Relaxed structures: In(101) on Al2O3(11−20) (corundum structure)

The metal film is strained to fit the substrate, and the learned potential PET-MAD placed it. DFT then relaxed the substrate's upper half and the film's two nearest planes, with the rest of the film rigid.

The strained film alone (44 In atoms), relaxed in r2SCAN+rVV10:
44
Lattice="-7.5065 -5.094 0 5.9446 -10.1879 0 0 0 30.5704" pbc="T T F"
In 0.326 -12.704 16.851
In -0.556 -9.831 16.959
In -2.709 -7.713 16.97
In -2.601 -2.93 17.001
In -4.69 -5.414 17.059
In -0.651 -5.375 17.063
In -2.831 -12.085 17.158
In 3.683 -10.024 17.24
In 1.527 -7.683 17.212
In 2.461 -4.62 17.174
In 0.358 -2.166 17.211
In -2.829 -4.887 19.642
In -2.384 -13.783 19.72
In -1.577 -10.504 19.743
In 1.668 -9.639 19.711
In -0.641 -7.282 19.691
In 0.779 -12.822 19.783
In -3.871 -8.182 19.765
In 2.744 -6.432 19.798
In -6.134 -5.842 19.792
In 0.438 -4.064 19.772
In -1.853 -1.698 19.773
In -1.124 -12.5 22.271
In 2.146 -11.574 22.271
In -3.428 -10.185 22.271
In -0.158 -9.259 22.271
In 3.112 -8.333 22.271
In -5.731 -7.869 22.271
In -2.461 -6.943 22.271
In 0.809 -6.017 22.271
In -4.765 -4.628 22.271
In -1.495 -3.702 22.271
In -0.528 -0.46 22.271
In -0.815 -14.488 24.971
In -3.119 -12.172 24.971
In 0.151 -11.246 24.971
In 3.421 -10.32 24.971
In -2.153 -8.931 24.971
In 1.117 -8.004 24.971
In -4.456 -6.615 24.971
In -1.186 -5.689 24.971
In 2.084 -4.763 24.971
In -3.49 -3.374 24.971
In -0.22 -2.447 24.971

The substrate's slab alone (48 Al and 72 O atoms), relaxed in r2SCAN+rVV10:
120
Lattice="-7.5065 -5.094 0 5.9446 -10.1879 0 0 0 30.5704" pbc="T T F"
O -2.789 -10.191 5.5
O 4.197 -10.191 5.5
O -2.269 -5.097 5.5
O -0.531 -11.997 5.753
O -5.044 -8.379 5.752
O 1.941 -8.379 5.752
O -0.011 -6.903 5.753
O -4.524 -3.285 5.752
O 0.51 -1.809 5.753
Al -2.144 -11.52 6.388
Al -3.434 -8.861 6.387
Al 3.552 -8.861 6.387
Al -1.623 -6.426 6.388
Al -2.913 -3.767 6.387
Al -1.103 -1.332 6.388
Al -0.317 -13.676 6.475
Al 1.206 -11.796 6.476
Al 0.204 -8.582 6.475
Al -5.259 -6.702 6.476
Al 1.727 -6.702 6.476
Al 0.724 -3.488 6.475
O -2.079 -13.505 7.043
O 2.967 -11.966 7.046
O -1.559 -8.411 7.043
O -3.499 -6.872 7.046
O 3.487 -6.872 7.046
O -1.038 -3.317 7.043
O 0.705 -10.188 7.277
O -5.76 -5.094 7.277
O 1.225 -5.094 7.277
O 0.444 -12.735 7.971
O 0.965 -7.641 7.971
O 1.485 -2.547 7.971
O -1.791 -10.949 8.097
O -3.785 -9.427 8.097
O 3.201 -9.427 8.097
O -1.271 -5.855 8.097
O -3.264 -4.333 8.097
O -0.75 -0.761 8.097
Al -3.596 -11.252 8.76
Al 3.39 -11.252 8.76
Al -0.129 -11.209 8.82
Al 1.539 -9.167 8.821
Al -1.98 -9.124 8.76
Al 5.006 -9.124 8.76
Al -3.076 -6.158 8.76
Al -6.594 -6.115 8.82
Al 0.392 -6.115 8.82
Al -4.927 -4.073 8.821
Al 2.059 -4.073 8.821
Al -1.46 -4.03 8.76
O -0.806 -14.501 9.521
O 1.696 -10.968 9.521
O -0.285 -9.407 9.521
O -4.769 -5.874 9.521
O 2.216 -5.874 9.521
O 0.235 -4.314 9.521
O -2.527 -7.641 9.713
O 4.459 -7.641 9.713
O -2.007 -2.547 9.713
O -2.788 -10.188 10.282
O 4.198 -10.188 10.282
O -2.267 -5.094 10.282
O -0.545 -11.948 10.479
O -5.031 -8.428 10.479
O 1.955 -8.428 10.479
O -0.025 -6.854 10.479
O -4.51 -3.334 10.479
O 0.496 -1.76 10.479
Al -0.389 -13.758 11.158
Al -2.242 -11.671 11.224
Al 1.279 -11.712 11.157
Al -3.334 -8.706 11.224
Al 0.131 -8.664 11.158
Al 3.651 -8.706 11.224
Al -5.187 -6.618 11.157
Al -1.721 -6.577 11.224
Al 1.799 -6.618 11.157
Al -2.814 -3.612 11.224
Al 0.652 -3.57 11.158
Al -1.201 -1.483 11.224
O -2.053 -13.497 11.88
O 2.942 -11.973 11.88
O -1.532 -8.403 11.88
O -3.523 -6.88 11.88
O 3.463 -6.88 11.88
O -1.011 -3.309 11.88
O 0.705 -10.188 12.009
O -5.76 -5.094 12.009
O 1.226 -5.094 12.009
O 0.445 -12.736 12.713
O 0.965 -7.641 12.713
O 1.486 -2.548 12.713
O -1.819 -10.958 12.94
O -3.757 -9.419 12.938
O 3.229 -9.419 12.938
O -1.299 -5.864 12.94
O -3.236 -4.325 12.938
O -0.778 -0.77 12.94
Al -0.057 -11.13 13.507
Al 1.467 -9.247 13.506
Al -6.522 -6.036 13.507
Al 0.464 -6.036 13.507
Al -4.998 -4.153 13.506
Al 1.988 -4.153 13.506
Al -3.692 -11.405 13.595
Al 3.294 -11.405 13.595
Al -1.883 -8.974 13.594
Al 5.103 -8.974 13.594
Al -3.172 -6.311 13.595
Al -1.362 -3.88 13.594
O -0.793 -14.547 14.23
O 1.683 -10.924 14.23
O -0.272 -9.453 14.23
O -4.782 -5.83 14.23
O 2.204 -5.83 14.23
O 0.248 -4.359 14.23
O -2.528 -7.643 14.48
O 4.458 -7.643 14.48
O -2.007 -2.549 14.48

The strained film alone (44 In atoms), relaxed in r2SCAN+rVV10:
44
Lattice="-7.5065 -5.094 0 5.9446 -10.1879 0 0 0 30.5704" pbc="T T F"
In -0.688 -14.307 16.829
In -2.991 -11.991 16.829
In 0.279 -11.065 16.829
In 3.549 -10.139 16.829
In -2.025 -8.749 16.829
In 1.245 -7.823 16.829
In -4.328 -6.434 16.829
In -1.058 -5.508 16.829
In 2.212 -4.582 16.829
In -3.362 -3.192 16.829
In -0.092 -2.266 16.829
In 0.578 -12.912 19.461
In -1.725 -10.597 19.461
In 1.545 -9.67 19.461
In 4.815 -8.744 19.461
In -4.029 -8.281 19.461
In -0.759 -7.355 19.461
In 2.511 -6.429 19.461
In -6.333 -5.966 19.461
In -3.062 -5.04 19.461
In 0.208 -4.113 19.461
In -2.096 -1.798 19.461
In -1.369 -12.634 22.002
In 1.901 -11.708 22.002
In -3.672 -10.318 22.002
In -0.402 -9.392 22.002
In 2.868 -8.466 22.002
In -2.706 -7.077 22.002
In 0.564 -6.151 22.002
In -5.01 -4.761 22.002
In -1.739 -3.835 22.002
In 1.531 -2.909 22.002
In -0.773 -0.594 22.002
In -1.06 -14.621 24.701
In -0.094 -11.379 24.701
In 3.176 -10.453 24.701
In -2.397 -9.064 24.701
In 0.873 -8.138 24.701
In 4.143 -7.212 24.701
In -4.701 -6.749 24.701
In -1.431 -5.822 24.701
In 1.839 -4.896 24.701
In -3.735 -3.507 24.701
In -0.465 -2.581 24.701
